Relaxed structures from a DFT study of CH3N(CH2)CH3 adsorbed on Al-terminated RuAl(100)

They can include metastable forms and reference structures, such as a clean host or a free molecule. Learned potentials proposed many of the starting structures, and made any amorphous part.

A slab (Al48C3H8NRu36), relaxed in rev-vdW-DF2 with the first 48 atoms held:
96
Lattice="10.7907 0 0 -4.1503 9.9606 0 0 0 27.5" pbc="T T F"
Al 0 0 6
Al 4.15 0.83 6
Al 8.3 1.66 6
Al 1.66 2.49 6
Al 5.81 3.32 6
Al -0.83 4.15 6
Al 3.32 4.98 6
Al 7.471 5.81 6
Al 0.83 6.64 6
Al 4.98 7.471 6
Al -1.66 8.3 6
Al 2.49 9.131 6
Ru 2.075 0.415 7.496
Ru 6.225 1.245 7.496
Ru -0.415 2.075 7.496
Ru 3.735 2.905 7.496
Ru 7.886 3.735 7.496
Ru 1.245 4.565 7.496
Ru 5.395 5.395 7.496
Ru -1.245 6.225 7.496
Ru 2.905 7.056 7.496
Ru 7.055 7.886 7.496
Ru 0.415 8.716 7.496
Ru 4.565 9.546 7.496
Al 0 0 8.993
Al 4.15 0.83 8.993
Al 8.3 1.66 8.993
Al 1.66 2.49 8.993
Al 5.81 3.32 8.993
Al -0.83 4.15 8.993
Al 3.32 4.98 8.993
Al 7.471 5.81 8.993
Al 0.83 6.64 8.993
Al 4.98 7.471 8.993
Al -1.66 8.3 8.993
Al 2.49 9.131 8.993
Ru 2.075 0.415 10.489
Ru 6.225 1.245 10.489
Ru -0.415 2.075 10.489
Ru 3.735 2.905 10.489
Ru 7.886 3.735 10.489
Ru 1.245 4.565 10.489
Ru 5.395 5.395 10.489
Ru -1.245 6.225 10.489
Ru 2.905 7.056 10.489
Ru 7.055 7.886 10.489
Ru 0.415 8.716 10.489
Ru 4.565 9.546 10.489
Al 0.004 0.006 11.977
Al 4.145 0.831 11.966
Al 8.318 1.661 11.971
Al 1.658 2.486 11.984
Al 5.81 3.324 11.967
Al -0.827 4.146 11.966
Al 3.322 4.984 11.989
Al 7.454 5.808 11.971
Al 0.834 6.641 11.967
Al 4.976 7.463 11.976
Al -1.665 8.316 11.971
Al 2.495 9.114 11.971
Ru 6.243 1.234 13.51
Ru 3.727 2.914 13.507
Ru 7.887 3.734 13.521
Ru 1.257 4.56 13.509
Ru -1.262 6.237 13.51
Ru 7.051 7.887 13.526
Ru 0.414 8.716 13.52
Ru 4.569 9.541 13.526
Ru 2.07 0.441 13.56
Ru -0.388 2.08 13.561
Ru 5.368 5.387 13.555
Ru 2.908 7.026 13.556
Al 0 -0.001 14.809
Al 4.165 0.85 14.753
Al 8.316 1.663 14.79
Al 5.797 3.305 14.769
Al -0.816 4.171 14.756
Al 7.451 5.803 14.788
Al 0.821 6.622 14.77
Al 4.975 7.462 14.808
Al -1.663 8.315 14.79
Al 2.492 9.11 14.788
Al 1.703 2.551 14.952
Al 3.292 4.938 15.025
N 2.068 3.081 16.997
C 2.914 4.362 16.969
H 3.77 1.846 17.228
H 0.263 4.154 17.248
H 3.838 4.158 17.535
H 2.366 5.131 17.54
H 2.216 1.07 17.665
C 2.793 2.005 17.709
H 0.168 2.419 17.679
C 0.8 3.318 17.721
H 2.965 2.292 18.762
H 1.004 3.585 18.773

A slab (Al48C3H8NRu36), relaxed in rev-vdW-DF2 with the first 48 atoms held:
96
Lattice="10.7907 0 0 -4.1503 9.9606 0 0 0 27.5" pbc="T T F"
Al 0 0 6
Al 4.15 0.83 6
Al 8.3 1.66 6
Al 1.66 2.49 6
Al 5.81 3.32 6
Al -0.83 4.15 6
Al 3.32 4.98 6
Al 7.471 5.81 6
Al 0.83 6.64 6
Al 4.98 7.471 6
Al -1.66 8.3 6
Al 2.49 9.131 6
Ru 2.075 0.415 7.496
Ru 6.225 1.245 7.496
Ru -0.415 2.075 7.496
Ru 3.735 2.905 7.496
Ru 7.886 3.735 7.496
Ru 1.245 4.565 7.496
Ru 5.395 5.395 7.496
Ru -1.245 6.225 7.496
Ru 2.905 7.056 7.496
Ru 7.055 7.886 7.496
Ru 0.415 8.716 7.496
Ru 4.565 9.546 7.496
Al 0 0 8.993
Al 4.15 0.83 8.993
Al 8.3 1.66 8.993
Al 1.66 2.49 8.993
Al 5.81 3.32 8.993
Al -0.83 4.15 8.993
Al 3.32 4.98 8.993
Al 7.471 5.81 8.993
Al 0.83 6.64 8.993
Al 4.98 7.471 8.993
Al -1.66 8.3 8.993
Al 2.49 9.131 8.993
Ru 2.075 0.415 10.489
Ru 6.225 1.245 10.489
Ru -0.415 2.075 10.489
Ru 3.735 2.905 10.489
Ru 7.886 3.735 10.489
Ru 1.245 4.565 10.489
Ru 5.395 5.395 10.489
Ru -1.245 6.225 10.489
Ru 2.905 7.056 10.489
Ru 7.055 7.886 10.489
Ru 0.415 8.716 10.489
Ru 4.565 9.546 10.489
Al 10.79 0 11.981
Al 4.145 0.833 11.958
Al 8.312 1.663 11.968
Al 1.651 2.496 11.975
Al 5.809 3.331 11.967
Al -0.821 4.145 11.986
Al 3.321 4.981 11.981
Al 7.464 5.815 11.99
Al 0.831 6.629 11.967
Al 4.988 7.466 11.975
Al -1.67 8.298 11.968
Al 2.496 9.127 11.96
Ru 2.077 0.416 13.518
Ru 6.218 1.237 13.505
Ru 3.734 2.902 13.517
Ru 7.894 3.749 13.504
Ru -1.256 6.213 13.507
Ru 2.907 7.058 13.521
Ru 0.419 8.725 13.506
Ru 4.563 9.544 13.524
Ru -0.415 2.095 13.569
Ru 1.228 4.558 13.57
Ru 5.42 5.401 13.563
Ru 7.058 7.862 13.56
Al 4.147 0.832 14.792
Al 8.282 1.677 14.758
Al 1.666 2.486 14.811
Al 5.829 3.314 14.765
Al 3.328 4.981 14.786
Al 0.812 6.652 14.75
Al 4.982 7.469 14.81
Al -1.651 8.284 14.769
Al 2.491 9.129 14.793
Al -4.148 9.955 14.787
Al -0.888 4.189 14.953
Al 7.516 5.786 15.026
N -1.417 4.558 16.997
C 8.036 5.308 16.966
H -0.342 6.371 17.169
H 8.475 2.666 17.308
H 7.275 4.631 17.388
H 0.588 4.903 17.611
H -0.583 2.752 17.744
C -0.396 5.392 17.669
H 8.115 6.158 17.667
C 9.252 3.298 17.765
H -0.672 5.556 18.726
H 8.964 3.511 18.809
